Relaxed surfaces of ScSbK2Se4 (R-3m)

Miller indices refer to the conventional cell with roughly a = 4.1 Å, c = 45.6 Å. A slab's termination, or an adsorbate's site, needn't be the most stable one. Unless it was free, the lattice is the bulk crystal's, which may come from another functional.

A (01-18) slab (8 K, 4 Sb, 4 Sc and 16 Se atoms), relaxed in r2SCAN+rVV10 with the first 16 atoms held:
32
Lattice="4.0671 0 0 0 17.8599 0 0 0 25.0202" pbc="T T F"
Se 2.034 12.301 10.776
Se 2.034 3.546 10.884
Sb 0 1.521 11.012
Sc 0 10.451 11.012
K 0 14.829 10.959
K 0 6.072 11.066
Se 2.034 17.355 11.14
Se 2.034 8.6 11.249
Se 0 10.448 13.772
Se 0 1.694 13.88
Sc 2.034 8.598 14.008
K 2.034 12.977 13.955
Sb 2.034 17.528 14.008
K 2.034 4.22 14.061
Se 0 15.503 14.136
Se 0 6.748 14.244
Se 0 14.062 7.762
K 2.034 16.734 7.792
K 2.034 8.006 7.904
Se 0 5.468 7.974
Sb 2.034 3.562 8.192
Se 0 10.487 8.249
Sc 2.034 12.369 8.22
Se 0 1.427 8.252
Sc 0 6.68 16.801
Se 2.034 8.562 16.771
Sb 0 15.487 16.828
Se 2.034 17.622 16.769
Se 2.034 13.581 17.046
K 0 11.043 17.116
K 0 2.315 17.228
Se 2.034 4.987 17.259

A (01-15) slab (16 K, 8 Sb, 8 Sc and 32 Se atoms), relaxed in r2SCAN+rVV10 with the first 22 atoms held:
64
Lattice="8.1342 0 0 2.0335 16.2855 0 0 0 28.7017" pbc="T T F"
Se 4.067 12.982 12.135
Se 8.134 12.982 12.135
Sc 2.034 11.207 12.708
Sc 6.101 11.207 12.708
Se 4.067 9.432 13.281
Se 8.134 9.432 13.281
K 2.034 6.913 13.566
K 6.101 6.913 13.566
Se 4.067 4.397 13.853
Se 8.134 4.397 13.853
Sb 2.034 2.429 14.351
Sb 6.101 2.429 14.351
Se 4.067 0.462 14.849
Se 8.134 0.462 14.849
K 4.067 14.232 15.136
K 8.134 14.232 15.136
Se 2.034 11.712 15.421
Se 6.101 11.712 15.421
Sc 4.067 9.937 15.994
Sc 8.134 9.937 15.994
Se 2.034 8.162 16.566
Se 6.101 8.162 16.566
Sb 6.099 4.55 7.865
K 2.029 0.387 8.147
Se 4.088 3.02 8.247
Se 8.107 3.019 8.253
K 6.097 0.441 8.508
Se 2.036 14.126 8.822
Se 6.094 14.126 8.82
Sc 4.068 12.563 9.614
Sc 8.129 12.564 9.616
K 4.019 8.248 10.045
K 8.178 8.246 10.047
Se 2.031 10.732 9.986
Se 6.1 10.714 9.99
Se 6.098 5.765 10.204
Se 2.034 5.697 10.549
Sb 3.95 3.767 10.979
Sb 8.247 3.765 10.984
Se 2.034 1.813 11.255
Se 6.102 1.77 11.692
K 2.053 15.572 11.797
K 6.083 15.573 11.797
K 4.085 5.572 16.904
K 8.114 5.572 16.905
Se 2.032 3.089 17.009
Se 6.1 3.046 17.447
Sb 4.184 1.092 17.722
Sb 8.021 1.094 17.718
Se 8.134 15.447 18.153
Se 4.07 15.379 18.498
Se 4.068 10.431 18.712
Se 8.137 10.412 18.716
K 1.989 12.898 18.655
K 6.149 12.896 18.657
Sc 2.039 8.58 19.086
Sc 6.099 8.581 19.087
Se 4.074 7.019 19.882
Se 8.132 7.018 19.88
K 2.037 4.417 20.194
Se 8.161 1.84 20.449
Se 4.046 1.839 20.454
K 6.106 4.472 20.555
Sb 2.035 0.309 20.836

A (0 1 -1 11) slab (16 K, 8 Sb, 8 Sc and 32 Se atoms), relaxed in r2SCAN+rVV10 with the first 22 atoms held:
64
Lattice="8.1342 0 0 2.0335 19.9386 0 0 0 26.2939" pbc="T T F"
K 2.034 15.15 11.674
K 6.101 15.15 11.674
Se 4.067 17.62 12.232
Se 8.134 17.62 12.232
Sb 2.034 19.642 12.41
Sb 6.101 19.642 12.41
Se 2.034 1.725 12.588
Se 6.101 1.725 12.588
K 4.067 4.194 13.147
K 8.134 4.194 13.147
Se 2.034 6.667 13.708
Se 6.101 6.667 13.708
Sc 4.067 8.531 13.752
Sc 8.134 8.531 13.752
Se 2.034 10.396 13.796
Se 6.101 10.396 13.796
K 4.067 12.869 14.357
K 8.134 12.869 14.357
Se 2.034 15.338 14.916
Se 6.101 15.338 14.916
Sb 4.067 17.36 15.094
Sb 8.134 17.36 15.094
K 8.132 9.083 7.692
Se 2.047 11.253 8.43
Se 6.086 11.257 8.426
Se 2.037 14.834 8.474
Se 6.093 14.836 8.479
Sc 4.065 13.083 8.743
Sc 8.133 13.09 8.766
K 8.131 17.42 8.832
K 4.062 17.462 8.834
Se 10.099 19.926 9.632
Se 6.159 19.921 9.676
Sb 6.117 1.862 9.893
Sb 2.031 2.378 9.955
Se 4.029 4.079 9.972
Se 8.172 4.11 9.966
K 2.072 6.523 10.419
K 6.06 6.472 10.438
Se 4.073 8.904 11.044
Se 8.127 8.884 10.989
Sc 2.05 10.735 11.083
Sc 6.084 10.738 11.08
Se 4.066 12.626 11.286
Se 8.134 12.616 11.299
Se 2.035 19.361 15.317
Se 6.099 19.437 15.356
K 1.992 1.964 15.947
K 6.145 1.959 15.971
Sc 2.039 6.226 16.22
Sc 6.096 6.224 16.221
Se 4.067 4.452 16.461
Se 8.135 4.477 16.463
Se 4.072 8.051 16.498
Se 8.128 8.059 16.477
K 2.032 10.413 17.225
K 6.1 10.463 17.181
Se 4.026 12.875 17.493
Se 8.171 12.879 17.495
Sb 2.033 14.547 17.555
Sb 6.101 15.194 17.604
Se 4.085 16.986 17.824
Se 8.11 16.982 17.835
K 6.097 19.17 18.607

A (11-20) slab (12 K, 6 Sb, 6 Sc and 24 Se atoms), relaxed in r2SCAN+rVV10:
48
Lattice="7.0444 0 0 2.3481 15.1907 0 0 0 25.7277" pbc="T T F"
K 2.401 3.487 7.319
K 6.991 11.704 7.319
Se 7.072 5.948 7.558
Se 2.32 9.243 7.558
Sb 4.696 7.595 7.657
Se 4.934 1.307 7.778
Se 4.459 13.884 7.778
Sc 0 0 8.428
Sb 1.174 7.595 9.217
Se 3.544 5.929 9.273
Se 5.849 9.262 9.273
Sc 3.522 0 9.692
K 5.939 3.775 9.686
K 3.454 11.416 9.686
Se 1.266 1.572 9.981
Se 8.126 13.619 9.981
Se 4.738 1.479 11.822
K 2.466 3.816 11.768
K 6.927 11.375 11.768
Se 4.655 13.711 11.822
Se 7.085 5.981 11.952
Sb 4.696 7.595 12.028
Se 2.307 9.21 11.952
Sc 0 0 12.055
Sc 3.522 0 13.673
Sb 1.174 7.595 13.7
Se 3.563 5.981 13.775
Se 5.829 9.21 13.775
Se 1.216 1.479 13.905
Se 8.177 13.711 13.905
K 5.988 3.816 13.959
K 3.404 11.375 13.959
Se 4.788 1.572 15.747
Se 4.604 13.619 15.747
Sc 0 0 16.036
K 2.417 3.775 16.042
K 6.976 11.416 16.042
Se 7.066 5.929 16.454
Sb 4.696 7.595 16.511
Se 2.327 9.262 16.454
Sc 3.522 0 17.3
Se 1.411 1.307 17.949
Se 7.981 13.884 17.949
Sb 1.174 7.595 18.071
Se 3.55 5.948 18.17
Se 5.843 9.243 18.17
K 5.924 3.487 18.409
K 3.469 11.704 18.409
